Relaxed structures: amorphous SiO2/HfO2 with an oxide layer of 75% Zr and 25% Ba

Each slab has the added oxide between SiO2 below and HfO2 above. Learned potentials melted, quenched and relaxed it. DFT then relaxed only its middle, for up to 12 steps.

A slab (Ba2Hf24O110Si24Zr6), relaxed in r2SCAN:
166
Lattice="10.5 0 0 0 10.5 0 0 0 29" pbc="T T F"
O 4.05 3.231 5.039
O 6.595 4.036 5.112
O 1.349 4.02 5.292
O 7.47 6.649 5.302
O 6.12 1.372 5.449
O 3.249 5.728 5.522
O 5.039 7.69 5.457
Si 5.555 2.891 5.624
O 9.084 4.483 5.71
O 6.96 9.418 5.659
Si 2.902 4.169 5.772
Si 7.578 5.099 5.876
Si 6.583 7.89 5.939
O 8.576 0.774 6.13
Si 0.034 3.964 6.276
Si 3.808 7.034 6.286
Si 7.029 0.372 6.385
O 2.605 8.134 6.396
O 0.534 10.145 6.628
O 0.008 2.388 6.664
Si 9.966 0.881 6.941
O 5.448 2.96 7.23
Si 1.488 8.949 7.282
O 2.979 3.756 7.363
O 6.995 5.216 7.411
O 0.316 5.029 7.468
O 6.71 7.757 7.563
O 4.504 6.445 7.66
O 0.514 7.755 7.838
O 6.599 0.377 8.009
Si 6.077 6.374 8.13
Si 4.164 3.02 8.187
O 2.411 9.719 8.367
O 9.461 0.794 8.47
Si 0.559 6.25 8.479
O 3.743 1.508 8.596
Si 3.396 0.113 9.332
O 1.948 5.931 9.276
O 9.704 6.224 9.374
O 4.019 3.979 9.537
O 4.891 10.004 9.586
Si 6.477 10.417 9.575
O 6.162 6.074 9.687
Si 9.045 1.276 9.952
O 7.416 1.217 10.185
O 9.607 2.785 10.198
Si 2.733 4.787 10.175
O 1.578 3.73 10.633
O 7.107 9.329 10.61
O 2.686 0.255 10.756
Si 9.524 6.466 10.945
O 9.773 0.185 10.97
Si 6.493 6.156 11.249
Si 0.076 3.594 11.253
O 10.347 7.847 11.271
O 8.01 6.687 11.438
O 3.308 5.577 11.477
O 10.103 5.124 11.654
O 5.412 7.175 11.92
Si 10.125 9.341 11.857
O 6.307 4.802 12.127
O 5.076 0.037 12.344
Si 3.925 6.725 12.43
O 3.032 8.037 12.507
O 10.478 2.72 12.577
Zr 6.905 9.949 12.605
Hf 3.165 10.002 12.562
O 0.942 9.831 12.696
O 9.028 9.308 13.033
O 7.836 1.094 13.576
Zr 10.499 1.056 13.623
O 1.937 1.474 13.89
O 4.127 6.069 13.953
Zr 6.011 4.818 14.097
O 6.451 8.764 14.117
O 3.494 10.128 14.576
O 7.143 6.294 14.747
O 4.274 2.286 14.805
Si 7.892 1.95 14.937
O 7.095 3.347 14.869
Si 3.108 1.117 14.966
Ba 10.359 8.023 15.122
O 9.51 2.3 15.156
Si 6.693 7.791 15.351
O 0.02 10.468 15.406
O 5.134 4.818 16.027
Hf 3.694 6.495 16.046
O 7.662 1.135 16.334
O 5.396 7.532 16.302
O 7.886 8.279 16.337
O 2.243 7.789 16.383
O 2.736 1.426 16.532
O 2.641 4.705 16.55
Zr 4.115 3.154 16.583
Zr 9.841 1.096 16.87
Ba 7.42 4.737 17.406
O 0.57 2.352 17.905
O 5.654 2.594 17.892
O 0.843 10.031 18.107
O 8.626 2.665 18.187
O 3.567 6.492 18.233
O 8.792 10.22 18.224
O 0.916 6.492 18.288
O 8.648 6.718 18.322
O 6.182 10.019 18.295
Hf 7.587 8.474 18.393
O 3.385 9.931 18.37
Hf 7.169 1.251 18.545
O 3.171 3.024 18.502
Hf 2.08 8.272 18.455
Hf 2.13 1.123 18.599
Hf 2.143 4.898 18.55
O 5.77 4.724 19.555
O 5.968 7.968 19.584
O 0.6 4.516 19.747
Hf 9.864 2.897 19.796
Hf 9.934 6.38 19.781
Hf 4.762 9.914 19.795
Hf 4.736 2.979 19.852
Zr 4.777 6.414 19.907
Hf 10.069 9.984 19.893
O 0.646 8.256 19.97
O 0.67 1.211 20.127
O 5.864 1.295 20.106
O 8.589 8.42 20.234
O 3.384 1.177 20.265
O 8.538 1.205 20.289
O 8.695 4.692 20.282
O 3.292 4.806 20.298
O 3.4 8.207 20.251
O 4.503 2.978 21.945
O 9.752 2.98 21.94
O 4.5 6.476 21.939
O 9.75 6.478 21.933
O 4.505 9.982 21.944
O 9.754 9.983 21.938
O 1.973 2.979 22.139
O 7.222 2.977 22.138
O 1.969 6.479 22.128
O 7.22 6.478 22.127
O 1.975 9.981 22.138
O 7.222 9.978 22.135
Hf 3.089 1.231 22.429
Hf 8.338 1.228 22.422
Hf 3.086 4.731 22.423
Hf 8.336 4.729 22.417
Hf 3.086 8.228 22.42
Hf 8.336 8.228 22.415
Hf 0.497 2.979 23.528
Hf 5.75 2.977 23.53
Hf 0.497 6.479 23.52
Hf 5.75 6.476 23.523
Hf 0.5 9.978 23.526
Hf 5.751 9.976 23.529
O 4.452 1.231 23.909
O 6.895 1.225 23.949
O 9.701 1.231 23.9
O 1.642 4.732 23.947
O 4.451 4.732 23.9
O 6.894 4.729 23.944
O 9.699 4.734 23.896
O 1.644 8.226 23.945
O 4.452 8.227 23.895
O 6.896 8.224 23.945
O 9.701 8.23 23.89
O 1.643 1.229 23.953

A slab (Ba2Hf24O110Si24Zr6), relaxed in r2SCAN:
166
Lattice="10.5 0 0 0 10.5 0 0 0 29" pbc="T T F"
O 5.556 5.339 5.113
O 2.915 6.08 5.14
O 4.749 7.971 5.234
O 3.831 10.454 5.152
O 6.627 9.704 5.256
O 1.243 9.675 5.387
Si 4.431 6.442 5.618
O 7.293 3.114 5.665
O 9.223 9.119 5.655
Si 5.069 9.499 5.692
O 1.045 4.351 5.774
O 0.517 7.113 5.772
Si 2.395 0.167 5.95
O 1.891 1.73 6.005
Si 1.555 5.878 6.029
O 9.864 2.401 6.077
Si 6.113 4.17 6.111
Si 0.204 8.68 6.164
Si 7.862 9.688 6.333
Si 0.844 2.901 6.51
Si 8.362 2.306 6.643
O 4.822 3.277 6.584
O 8.015 0.734 6.822
O 4.457 6.346 7.232
O 5.171 9.845 7.291
O 2.683 10.059 7.437
O 6.718 4.893 7.45
O 7.599 8.615 7.548
O 1.917 5.953 7.611
O 0.293 8.938 7.771
O 8.348 3.036 8.113
O 0.941 3.118 8.123
Si 4.509 2.993 8.163
Si 3.371 5.82 8.295
Si 4.021 10.445 8.273
O 3.85 1.557 8.362
Si 7.117 3.914 8.694
O 3.652 4.265 8.713
O 5.883 2.942 9.034
Si 7.993 8.476 9.119
Si 0.226 9.34 9.335
O 8.644 7.024 9.409
Si 0.359 3.472 9.623
O 3.535 6.66 9.64
O 9.131 9.565 9.586
O 1.105 0.19 9.669
O 10.345 5.016 9.724
O 4.033 9.756 9.708
O 7.656 4.722 9.966
O 6.628 8.725 9.951
O 1.691 2.801 10.345
Si 8.934 5.691 10.29
O 0.773 8.157 10.317
O 9.711 2.76 10.623
Si 1.608 1.241 10.802
Si 3.868 6.282 11.197
Si 3.776 10.065 11.276
O 3.156 1.063 11.352
Si 6.08 8.563 11.458
O 4.369 4.851 11.574
O 4.987 7.395 11.642
Si 1.539 7.95 11.733
O 8.944 5.981 11.881
O 2.408 6.606 11.915
O 2.612 9.15 11.866
O 0.583 1.118 12.048
O 5.231 9.898 11.978
Si 10.219 2.519 12.18
O 7.333 8.322 12.4
O 0.81 3.659 12.661
O 0.458 8.034 12.95
Ba 3.512 3.275 13.099
O 9.3 2.515 13.505
Zr 8.16 6.912 13.502
O 3.317 10.232 14.298
O 7.334 5.458 14.512
Si 0.299 8.564 14.483
Zr 0.482 3.472 14.664
O 0.452 10.134 14.663
O 1.881 4.949 14.825
O 6.55 7.954 14.933
O 9.27 8.089 14.853
Zr 4.758 9.2 15.114
O 1.773 2.091 15.163
O 6.237 10.48 15.339
Ba 7.42 2.483 15.354
O 1.355 7.896 15.514
O 4.228 7.071 15.607
Zr 1.997 0.216 15.76
O 9.668 3.966 16.05
O 5.256 4.211 15.954
Hf 6.113 6.158 15.98
Hf 2.407 6.29 16.078
Zr 7.739 9.25 16.237
O 8.802 0.487 16.404
O 3.734 9.828 16.777
O 7.753 7.135 17.08
O 3.052 5.147 17.562
O 1.081 9.948 17.604
O 0.666 5.897 17.698
O 3.461 2.076 17.76
O 5.992 2.08 17.82
O 6.304 9.528 17.763
O 0.737 2.206 17.869
Zr 4.664 3.863 17.912
O 5.678 5.697 17.929
Hf 10.088 3.954 18
O 9.017 9.092 18.046
Hf 4.713 0.454 18.144
Hf 9.819 0.6 18.168
O 8.723 2.532 18.349
Hf 9.538 7.131 18.316
O 8.697 5.245 18.689
O 2.897 7.534 18.994
Hf 2.107 5.701 19.346
Hf 2.107 2.175 19.384
Hf 1.871 9.197 19.366
O 3.188 0.272 19.492
Hf 7.149 2.09 19.478
Hf 6.911 5.942 19.459
Hf 7.299 9.152 19.498
O 8.362 0.428 19.638
O 3.254 3.918 19.643
O 6.112 3.95 19.789
O 0.673 4.04 19.796
O 0.483 7.566 19.81
O 0.609 0.515 19.916
O 5.84 0.473 19.901
O 8.335 7.437 19.868
O 5.853 7.614 19.936
O 1.758 2.252 21.539
O 7.008 2.252 21.537
O 1.76 5.752 21.541
O 7.01 5.753 21.539
O 1.763 9.247 21.544
O 7.01 9.25 21.54
O 4.482 2.26 21.733
O 9.731 2.251 21.731
O 4.481 5.762 21.735
O 9.732 5.755 21.735
O 4.482 9.257 21.734
O 9.734 9.251 21.734
Hf 0.348 0.502 22.022
Hf 5.597 0.508 22.02
Hf 0.347 4.003 22.022
Hf 5.597 4.011 22.021
Hf 0.351 7.503 22.026
Hf 5.599 7.509 22.023
Hf 3.011 2.258 23.123
Hf 8.259 2.251 23.122
Hf 3.011 5.759 23.127
Hf 8.262 5.752 23.124
Hf 3.014 9.256 23.128
Hf 8.263 9.251 23.124
O 1.716 0.508 23.496
O 4.158 0.509 23.546
O 6.964 0.506 23.495
O 9.407 0.502 23.546
O 1.716 4.008 23.497
O 4.158 4.01 23.547
O 6.965 4.006 23.495
O 9.407 4 23.545
O 1.72 7.503 23.502
O 6.97 7.504 23.497
O 4.163 7.51 23.554
O 9.412 7.504 23.552

A slab (Ba2Hf24O110Si24Zr6), relaxed in r2SCAN:
166
Lattice="10.5 0 0 0 10.5 0 0 0 29" pbc="T T F"
O 7.792 6.409 5.214
O 9.318 0.576 5.327
O 5.131 6.697 5.322
O 4.4 3.028 5.404
O 6.5 4.325 5.367
O 0.735 9.336 5.351
O 9.634 3.344 5.498
O 1.735 3.892 5.589
O 2.828 7.731 5.611
O 7.236 1.981 5.653
O 10.344 5.91 5.705
Si 6.416 5.857 5.788
Si 8.843 1.992 5.988
Si 5.953 2.95 5.969
O 9.013 8.357 5.967
Si 0.259 4.372 6.108
Si 9.833 9.723 6.064
Si 9.035 6.769 6.169
Si 2.049 9.017 6.209
Si 3.193 3.701 6.317
O 2.794 10.474 6.316
Si 3.943 6.858 6.424
O 3.531 5.275 6.798
O 3.059 2.506 7.439
O 6.294 5.914 7.418
O 9.304 1.963 7.557
O 5.747 2.725 7.558
Si 2.815 0.906 7.669
O 0.318 4.396 7.736
O 8.743 6.346 7.742
O 4.352 7.884 7.661
O 1.593 8.544 7.691
O 9.842 10.011 7.664
Si 10.226 0.905 8.391
O 1.346 0.961 8.36
Si 7.461 5.685 8.52
O 3.918 0.04 8.554
O 7.516 4.09 8.837
Si 4.169 8.947 8.867
Si 6.095 3.232 9.033
Si 0.896 5.016 9.12
O 0.9 6.62 9.125
Si 1.459 8.106 9.232
O 4.959 4.36 9.297
O 2.408 4.665 9.643
O 5.567 8.935 9.668
O 2.961 8.364 9.803
O 10.164 1.213 10.018
O 7.032 6.403 9.953
O 5.806 2.089 10.109
O 10.319 4.462 10.162
O 0.465 8.894 10.247
Si 3.84 4.731 10.377
O 2.431 1.736 10.592
O 4.423 6.171 10.899
Si 0.905 1.563 11.085
Si 6.012 6.405 11.214
Si 5.728 9.283 11.228
Zr 4.287 1.776 11.489
O 7.126 9.985 11.55
O 3.986 3.838 11.724
O 4.431 10.128 11.716
Si 10.458 4.306 11.765
Si 0.427 9.245 11.829
O 0.481 2.796 12.046
O 5.871 7.829 11.999
O 0.977 0.266 12.126
O 8.953 4.363 12.316
O 0.923 5.459 12.315
O 6.539 5.385 12.417
O 9.451 9.113 12.441
O 1.516 8.451 12.717
O 5.665 2.284 12.892
Si 8.033 9.754 12.892
O 3.225 1.427 13.385
Si 7.914 4.905 13.404
O 8.134 0.725 13.561
Zr 2.08 6.514 13.581
Zr 3.007 9.983 13.564
Zr 5.113 4.131 13.777
O 3.637 7.978 13.923
O 3.343 5.099 14.004
O 7.371 8.74 13.963
O 8.509 6.162 14.19
O 7.238 3.749 14.291
O 4.988 10.226 14.379
Hf 6.338 1.211 14.526
Zr 5.567 7.949 14.52
O 5.637 5.976 15.054
O 0.947 6.427 15.168
O 2.115 0.074 15.253
O 5.025 2.732 15.332
Ba 9.98 0.659 15.537
Hf 3.116 1.841 15.566
O 2.003 3.365 15.94
O 7.254 0.201 16.017
Zr 9.322 6.605 15.974
O 9.748 4.718 16.527
O 5.557 8.243 16.457
O 9.437 8.705 16.488
Hf 1.69 5.192 16.727
O 3.392 6.126 17.101
O 7.631 6.969 17.09
Hf 5.662 6.091 17.21
Hf 7.287 9.118 17.189
O 3.975 1.508 17.319
O 6.788 4.379 17.315
O 10.213 2.164 17.577
O 0.319 6.788 17.653
O 7.312 2.002 17.841
Hf 8.706 3.551 17.825
Hf 5.415 2.794 17.963
Hf 10.244 8.643 18.398
O 4.589 4.442 18.548
O 8.755 9.988 18.622
O 1.067 10.075 18.583
O 1.712 4.806 18.724
O 6.21 9.843 18.674
O 5.094 7.015 19.029
Ba 3.669 10.115 19.183
Hf 0.354 1.315 19.294
Hf 3.481 5.934 19.342
O 9.164 4.601 19.354
Hf 7.345 0.795 19.462
Hf 0.134 5.828 19.521
O 5.608 1.952 19.781
O 9.438 7.499 19.818
O 1.989 2.042 19.893
O 9 1.971 19.92
O 1.974 7.243 19.871
O 0.286 0.797 21.524
O 3.783 0.798 21.524
O 7.284 0.799 21.526
O 0.286 6.049 21.516
O 3.787 6.05 21.516
O 7.287 6.049 21.518
O 0.286 3.324 21.714
O 3.783 3.324 21.711
O 7.285 3.325 21.714
O 0.285 8.576 21.714
O 3.791 8.577 21.713
O 7.289 8.578 21.71
Hf 2.034 2.207 22.006
Hf 5.533 2.21 22.004
Hf 9.034 2.209 22.005
Hf 2.038 7.461 21.997
Hf 5.539 7.461 21.997
Hf 9.036 7.46 22
Hf 0.287 4.796 23.102
Hf 3.785 4.797 23.1
Hf 7.286 4.797 23.102
Hf 0.286 10.044 23.108
Hf 3.788 10.044 23.107
Hf 7.288 10.045 23.108
O 2.034 0.837 23.482
O 5.531 0.842 23.48
O 9.038 0.84 23.48
O 2.036 3.647 23.531
O 9.035 3.649 23.529
O 5.534 3.651 23.526
O 2.034 6.089 23.469
O 5.536 6.092 23.471
O 9.039 6.09 23.474
O 2.039 8.895 23.527
O 5.541 8.898 23.529
O 9.034 8.896 23.532

A slab (Ba2Hf24O110Si24Zr6), relaxed in r2SCAN:
166
Lattice="10.5 0 0 0 10.5 0 0 0 29" pbc="T T F"
O 3.676 7.601 5.031
O 5.307 5.463 5.246
O 3.082 10.198 5.165
O 2.122 2.226 5.327
O 2.661 4.949 5.321
O 0.123 4.007 5.523
O 5.762 9.239 5.538
Si 3.829 6.07 5.628
Si 4.127 9.036 5.71
O 0.396 0.261 5.756
O 7.866 4.524 5.78
O 7.292 7.121 5.771
O 8.358 9.813 5.835
Si 1.979 0.696 5.903
O 8.884 2.026 5.881
Si 1.704 3.715 5.884
Si 6.698 5.622 6.127
Si 9.169 3.607 6.205
Si 7.172 8.71 6.204
Si 9.377 0.523 6.333
O 3.804 6.419 7.211
O 4.008 9.13 7.327
O 2.336 0.606 7.498
O 1.901 3.538 7.487
O 6.119 5.39 7.679
O 9.402 3.874 7.79
O 7.287 8.563 7.838
O 9.405 0.626 7.96
O 8.967 6.445 8.074
Si 3.455 10.267 8.322
Si 4.685 5.792 8.402
Si 9.754 5.168 8.695
O 0.86 5.498 8.747
Si 8.414 7.812 8.748
O 4.608 0.813 8.845
Si 2.029 4.342 8.885
O 3.619 4.683 9.007
O 9.467 8.932 9.196
Si 8.989 10.486 9.403
O 7.351 0.169 9.736
O 4.883 6.754 9.687
O 2.795 9.748 9.691
Si 5.783 0.707 10.037
O 7.655 7.394 10.116
O 1.595 3.526 10.228
O 9.251 4.938 10.165
O 5.998 2.226 10.471
O 10.004 0.465 10.61
Si 3.228 0.068 11.036
O 3.08 1.676 11.114
O 5.621 4.713 11.116
Si 4.96 6.184 11.218
O 4.872 10.347 11.167
Si 2.023 2.801 11.608
Si 6.269 3.306 11.633
Si 8.939 4.717 11.714
Si 7.505 7.372 11.712
O 7.869 3.51 11.777
Si 0.434 0.323 11.95
O 3.516 6.144 11.972
O 1.944 10.08 11.979
O 5.917 7.201 12.058
O 8.286 6.086 12.296
O 0.813 1.894 12.352
O 7.996 8.733 12.407
O 10.237 4.304 12.534
O 2.658 3.775 12.724
O 5.727 2.832 13.048
O 10.17 9.986 13.085
Si 3.333 5.161 13.295
Si 8.87 9.145 13.73
O 4.78 5.11 13.982
Zr 10.172 3.251 14.278
O 2.335 5.865 14.384
O 9.422 7.819 14.444
Ba 1.66 8.532 14.577
O 8.236 2.916 14.703
O 8.035 10.124 14.667
Zr 6.14 3.698 14.827
O 10.204 1.419 15.236
O 10.027 4.938 15.281
O 3.028 0.715 15.375
O 7.171 5.349 15.434
Ba 5.434 7.343 15.469
O 6.288 1.615 15.57
O 1.353 3.25 15.592
Zr 8.307 1.195 15.92
Zr 8.859 6.49 16.045
O 4.52 3.493 16.146
Zr 1.402 5.26 16.094
O 0.537 9.872 16.329
Hf 1.458 1.235 16.373
Hf 4.554 1.465 16.488
O 0.373 6.883 16.614
O 7.636 7.978 16.614
O 3.36 8.27 16.555
O 2.796 2.221 17.673
O 8.506 2.393 17.653
O 5.059 0.042 17.894
O 2.412 5.132 17.9
O 8.595 5.296 17.922
O 8.831 10.392 17.888
O 2.052 10.454 18.141
O 5.61 2.499 18.164
O 5.598 5.082 18.188
O 5.539 7.982 18.247
Hf 0.283 9.193 18.159
Hf 3.954 3.81 18.374
Hf 3.637 8.901 18.376
Hf 7.265 3.757 18.487
Zr 7.43 8.803 18.464
O 9.343 7.899 18.724
O 1.674 7.943 18.828
O 0.337 2.172 19.314
Hf 9.065 1.223 19.505
Hf 5.507 1.101 19.698
Hf 2.101 1.271 19.677
Hf 2.123 6.216 19.669
Hf 8.967 6.201 19.682
Hf 5.526 6.47 19.684
O 3.803 2.399 19.941
O 3.785 7.465 19.888
O 7.365 2.321 19.954
O 7.287 7.448 19.977
O 0.143 10.213 20.018
O 7.155 10.258 20.005
O 3.795 4.984 20.109
O 0.292 5.384 20.096
O 3.794 10.3 20.138
O 7.324 4.946 20.162
O 2.022 0.924 21.776
O 5.522 0.927 21.771
O 9.013 0.926 21.773
O 2.024 6.176 21.781
O 5.526 6.178 21.782
O 9.015 6.177 21.784
O 2.026 3.647 21.97
O 5.523 3.65 21.975
O 9.021 3.65 21.972
O 2.025 8.897 21.972
O 5.528 8.896 21.975
O 9.024 8.896 21.972
Hf 0.275 4.763 22.261
Hf 3.775 4.763 22.263
Hf 7.273 4.767 22.266
Hf 0.274 10.012 22.258
Hf 3.777 10.011 22.256
Hf 7.274 10.013 22.256
Hf 2.024 2.174 23.359
Hf 5.523 2.172 23.359
Hf 9.021 2.176 23.358
Hf 2.026 7.426 23.364
Hf 5.526 7.426 23.369
Hf 9.024 7.427 23.368
O 0.267 0.879 23.729
O 3.776 0.877 23.729
O 7.269 0.88 23.73
O 0.276 6.129 23.736
O 3.775 6.129 23.738
O 7.272 6.13 23.746
O 0.275 3.32 23.782
O 3.772 3.319 23.788
O 7.272 3.322 23.789
O 0.275 8.572 23.787
O 3.775 8.571 23.787
O 7.277 8.575 23.791

A slab (Ba2Hf24O110Si24Zr6), relaxed in r2SCAN:
166
Lattice="10.5 0 0 0 10.5 0 0 0 29" pbc="T T F"
O 2.317 4.683 5.064
O 10.159 4.002 5.226
O 4.77 3.497 5.257
O 4.715 6.122 5.334
O 7.372 3.883 5.616
Si 3.841 4.795 5.656
O 1.594 2.268 5.838
Si 1.159 3.825 5.852
O 6.919 7.622 5.868
O 6.469 1.469 6.089
Si 6.066 3.047 6.14
O 2.811 0.039 6.21
Si 8.874 3.632 6.178
O 8.157 9.908 6.211
Si 5.41 7.195 6.344
O 4.389 8.449 6.412
O 8.982 2.022 6.471
O 9.612 7.793 6.625
Si 7.846 0.887 6.767
Si 8.081 8.376 6.752
Si 2.26 1.358 6.986
Si 3.17 9.232 7.103
O 3.602 4.779 7.255
O 1.856 8.238 7.27
O 1.033 4.197 7.439
O 8.996 4.578 7.5
O 5.712 3.369 7.712
Si 0.318 7.854 7.745
O 3.384 2.216 7.799
O 5.585 6.609 7.859
O 1.217 0.791 8.089
Si 4.162 3.597 8.198
O 7.567 8.204 8.311
O 7.768 0.681 8.352
Si 10.361 4.846 8.353
O 0.245 6.421 8.519
O 3.718 9.927 8.48
O 10.392 9.069 8.722
Si 6.404 7.324 9.064
Si 0.466 0.021 9.243
O 5.482 8.482 9.716
Si 8.184 1.224 9.812
O 4.189 3.84 9.808
O 10.284 4.133 9.827
O 9.752 0.815 9.892
Si 4.051 9.132 9.865
O 7.046 6.454 10.202
O 2.942 7.988 10.202
O 8.125 2.795 10.272
O 1.471 10.295 10.456
O 7.344 0.275 10.759
O 2.621 2.08 10.866
O 3.996 10.288 11.013
Si 9.381 3.542 11.088
Ba 8.784 8.354 11.1
Si 3.909 2.995 11.225
Si 2.581 0.556 11.332
O 1.469 6.137 11.586
Si 2.355 7.469 11.633
O 5.192 2.156 11.731
O 8.859 4.861 11.943
Ba 6.133 4.994 12.066
O 9.871 2.472 12.213
O 1.382 8.588 12.331
Zr 6.284 0.338 12.446
O 3.508 4.058 12.384
O 5.787 8.934 12.41
O 3.538 7.09 12.678
O 2.341 0.448 12.914
O 8.349 9.999 13.083
Zr 2.143 5.273 13.325
O 9.275 7.159 13.334
Si 9.273 5.533 13.442
Si 1.629 9.622 13.581
O 0.204 4.914 13.828
Zr 9.379 1.277 13.885
O 7.288 1.702 13.891
O 5.781 6.562 14.056
Zr 4.815 8.334 14.066
O 0.185 10.121 14.063
O 7.965 5.165 14.374
O 5.694 10.311 14.445
O 2.698 8.928 14.564
Zr 8.961 8.717 14.805
O 2.594 6.025 15.031
Si 6.754 0.792 15.22
Si 6.846 6.105 15.233
O 8.147 0.024 15.624
O 10.081 1.944 15.588
O 7.593 7.511 15.58
O 10.464 8.359 16.016
O 4.661 8.396 16.137
O 5.956 1.71 16.213
O 6.04 5.276 16.308
Zr 2.701 7.577 16.34
Hf 10.34 1.956 17.572
O 2.212 8.979 17.643
O 9.183 3.668 17.804
O 1.329 6.643 17.844
O 3.91 6.754 17.816
O 1.198 3.429 17.944
O 9.298 6.795 18.01
Hf 0.115 8.496 18.02
O 6.513 10.252 17.997
O 0.488 0.106 18.13
Hf 5.439 1.677 18.112
O 6.549 3.445 18.134
O 4.051 3.164 18.235
O 6.394 6.999 18.223
Hf 5.341 5.119 18.256
Hf 5.187 8.658 18.253
Hf 10.399 5.153 18.402
O 3.998 0.312 18.472
O 8.914 1.542 19.081
O 9.003 8.862 19.28
Hf 2.322 10.239 19.359
Hf 7.936 3.413 19.493
Hf 2.54 3.479 19.492
Hf 2.673 6.871 19.509
Hf 7.9 6.96 19.516
Hf 7.769 10.391 19.555
O 3.794 5.175 19.732
O 3.805 8.555 19.727
O 9.062 5.135 19.895
O 1.18 8.492 19.945
O 1.703 1.645 19.955
O 6.473 1.62 19.975
O 1.26 5.128 19.972
O 6.561 5.166 19.957
O 6.543 8.674 20.034
O 2.46 3.375 21.635
O 7.711 3.373 21.638
O 2.456 6.883 21.632
O 7.708 6.872 21.637
O 2.462 10.374 21.63
O 7.713 10.367 21.638
O 5.187 3.374 21.832
O 10.435 3.376 21.826
O 5.183 6.874 21.829
O 10.431 6.876 21.826
O 5.188 10.373 21.831
O 10.436 10.375 21.825
Hf 1.053 1.625 22.116
Hf 6.303 1.623 22.124
Hf 1.049 5.127 22.117
Hf 6.3 5.126 22.122
Hf 1.052 8.626 22.114
Hf 6.301 8.624 22.122
Hf 3.715 3.373 23.219
Hf 8.967 3.373 23.219
Hf 3.712 6.875 23.217
Hf 8.965 6.874 23.218
Hf 3.715 10.372 23.216
Hf 8.97 10.371 23.218
O 2.424 1.626 23.587
O 4.864 1.623 23.645
O 7.676 1.625 23.593
O 10.116 1.622 23.639
O 2.42 5.129 23.588
O 4.861 5.124 23.645
O 7.674 5.126 23.592
O 10.114 5.125 23.642
O 2.423 8.63 23.588
O 4.863 8.622 23.644
O 7.674 8.623 23.595
O 10.116 8.624 23.641
